Relaxed structures: In0.3125Al0.3125Ga0.375As0.4375Sb0.5625/In0.875Al0.125As on InAs(001)

Each layer is strained to the substrate's lattice, and an alloy is one quasirandom cell.

Bulk In0.3125Al0.3125Ga0.375As0.4375Sb0.5625, strained in its (001) plane (5 Al, 7 As, 6 Ga, 5 In and 9 Sb atoms), relaxed in r2SCAN+rVV10:
32
Lattice="8.6069 0 0 0 8.6069 0 0 0 12.0212" pbc="T T T"
Ga 4.226 4.315 0.648
In 4.225 8.59 0.619
In 0.079 0.096 0.724
Al 0.103 4.215 0.738
Sb 6.427 4.267 2.148
As 2.188 4.356 2.077
As 2.189 8.533 2.269
Sb 6.416 0.03 2.369
Ga 2.169 6.39 3.538
In 2.241 2.198 3.648
Ga 6.457 6.368 3.724
Al 6.319 2.239 3.857
Sb 0.064 6.331 5.163
Sb 4.258 6.349 5.174
As 4.319 2.292 5.27
Sb 8.563 2.255 5.268
In 4.3 0.093 6.701
Ga 4.211 4.238 6.788
In 0 8.566 6.818
Al 0.133 4.317 6.893
As 2.2 4.268 8.289
Sb 6.43 4.288 8.277
Sb 2.195 0.02 8.485
Sb 6.41 0.021 8.513
Ga 2.249 6.303 9.746
Al 2.169 2.306 9.855
Ga 6.32 6.379 9.861
Al 6.452 2.237 9.982
As 0.054 2.287 11.231
As 4.262 2.281 11.239
As 4.251 6.324 11.218
Sb 0.014 6.352 11.21

A superlattice of the two layers (10 Al, 34 As, 9 Ga, 29 In and 14 Sb atoms), relaxed in r2SCAN:
96
Lattice="8.6069 0 0 0 8.6069 0 0 0 35.9492" pbc="T T T"
Al 0.104 4.305 0.704
Ga 4.22 4.32 0.721
In 0.057 0.014 0.754
In 4.249 8.583 0.756
As 2.16 4.373 2.104
Sb 6.451 4.276 2.171
As 2.159 8.517 2.317
Sb 6.446 0.015 2.46
Ga 2.162 6.385 3.587
In 2.204 2.202 3.666
Ga 6.462 6.347 3.785
Al 6.34 2.253 3.888
Sb 0.066 6.322 5.216
Sb 4.255 6.345 5.214
As 4.311 2.295 5.268
Sb 8.559 2.258 5.321
In 4.301 0.103 6.719
Ga 4.205 4.228 6.809
Al 0.133 4.315 6.937
In 8.606 8.563 6.855
As 2.199 4.265 8.314
Sb 6.426 4.284 8.3
Sb 2.198 0.024 8.511
Sb 6.406 0.023 8.539
Ga 2.246 6.3 9.765
Al 2.165 2.312 9.874
Ga 6.319 6.376 9.88
Al 6.453 2.24 10.003
As 4.259 2.295 11.241
Sb 0.015 6.35 11.236
As 4.247 6.317 11.225
As 0.055 2.296 11.252
In 4.212 8.596 12.606
Ga 4.229 4.317 12.685
In 0.088 0.104 12.759
Al 0.101 4.214 12.793
As 2.198 4.359 14.122
Sb 6.417 4.271 14.201
Sb 6.389 0.045 14.34
As 2.21 8.549 14.288
Ga 2.186 6.409 15.56
In 2.283 2.2 15.697
Ga 6.43 6.417 15.723
Al 6.278 2.208 15.872
Sb 0.047 6.432 17.119
Sb 8.545 2.168 17.205
Sb 4.263 6.345 17.216
As 4.339 2.267 17.369
In 4.294 0.049 18.806
Al 4.295 4.234 18.859
In 0.016 4.318 18.914
In 0.018 8.585 18.875
As 2.27 4.277 20.307
As 6.343 4.303 20.275
As 6.441 8.601 20.337
As 2.173 0.022 20.371
In 6.442 2.163 21.834
In 2.189 6.44 21.828
In 6.418 6.439 21.828
In 2.17 2.164 21.903
As 8.606 6.444 23.305
As 4.334 2.149 23.408
As 8.581 2.157 23.377
As 4.305 6.454 23.373
In 4.331 4.32 24.895
In 8.582 4.329 24.872
In 4.33 8.587 24.897
In 8.581 8.576 24.876
As 2.148 4.304 26.352
As 6.462 4.408 26.443
As 2.157 8.605 26.367
As 6.449 8.499 26.46
In 2.175 2.16 27.866
In 6.439 2.16 27.854
In 2.173 6.445 27.87
Al 6.441 6.443 27.86
As 8.501 6.469 29.234
As 8.604 2.134 29.324
As 4.416 6.367 29.318
As 4.313 2.238 29.412
Al 4.332 4.326 30.753
In 8.581 4.324 30.755
In 4.339 8.582 30.809
In 8.575 8.582 30.814
As 2.254 4.331 32.11
As 6.354 4.3 32.189
As 2.154 8.587 32.279
As 6.456 0.005 32.375
In 2.179 2.209 33.688
In 2.16 6.402 33.738
In 6.432 2.218 33.811
In 6.448 6.391 33.788
As 4.256 2.244 35.308
As 0.05 2.265 35.258
As 0.019 6.355 35.281
As 4.284 6.355 35.279
